Relaxed structures: I-42d SiO2(100) on Pnma P2O5(100)

1 cell of SiO2(100) on 1 of P2O5(100), with [010] along [010]; the film is strained by +0.0% and −2.8% in the plane and +0.6% along its normal. The learned potential PET-MAD placed the film on the substrate, for up to three pairs of terminations. DFT then relaxed up to 6 Å on each side of the interface, with the rest of the substrate held and the rest of the film rigid, and the same atoms of each slab alone.

The strained slab of I-42d SiO2(100) alone (32 O and 16 Si atoms), relaxed in r2SCAN+rVV10:
48
Lattice="4.8876 0 0 0 7.0947 0 0 0 32" pbc="T T F"
O 1.673 1.547 6.583
O 4.184 1.118 7.593
Si 2.629 0.854 7.752
Si 0.607 2.021 7.763
O 0.042 3.491 8.057
O 2.53 6.373 8.061
O 1.702 1.586 8.928
O 0.479 5.587 9.425
Si 4.591 4.19 9.492
Si 2.08 5.774 9.502
O 3.003 4.44 9.689
O 0.407 3.376 10.702
O 2.239 6.712 10.779
O 3.773 1.521 11.426
Si 2.552 0.636 11.962
Si 0.107 2.415 11.962
O 1.327 1.523 12.518
O 4.441 3.299 13.191
O 3.107 6.847 13.191
O 1.328 5.074 13.861
Si 0.108 4.183 14.419
Si 2.551 5.962 14.419
O 3.771 5.07 14.975
O 0.663 3.3 15.648
O 1.997 6.846 15.648
O 3.772 1.527 16.318
Si 2.552 0.636 16.876
Si 0.107 2.415 16.876
O 1.327 1.523 17.432
O 4.441 3.299 18.105
O 3.107 6.847 18.105
O 1.328 5.074 18.774
Si 0.108 4.183 19.333
Si 2.551 5.962 19.333
O 3.771 5.07 19.889
O 0.664 3.29 20.559
O 2.001 6.854 20.565
O 3.904 1.372 21.296
Si 2.611 0.566 21.826
Si 0.18 2.364 21.781
O 1.457 1.576 22.363
O 4.356 3.307 22.932
O 3.09 6.65 23.005
O 1.114 5.178 23.698
Si 4.556 4.616 23.791
Si 2.289 6.182 24.418
O 3.446 5.001 24.822
O 1.753 0.077 25.427
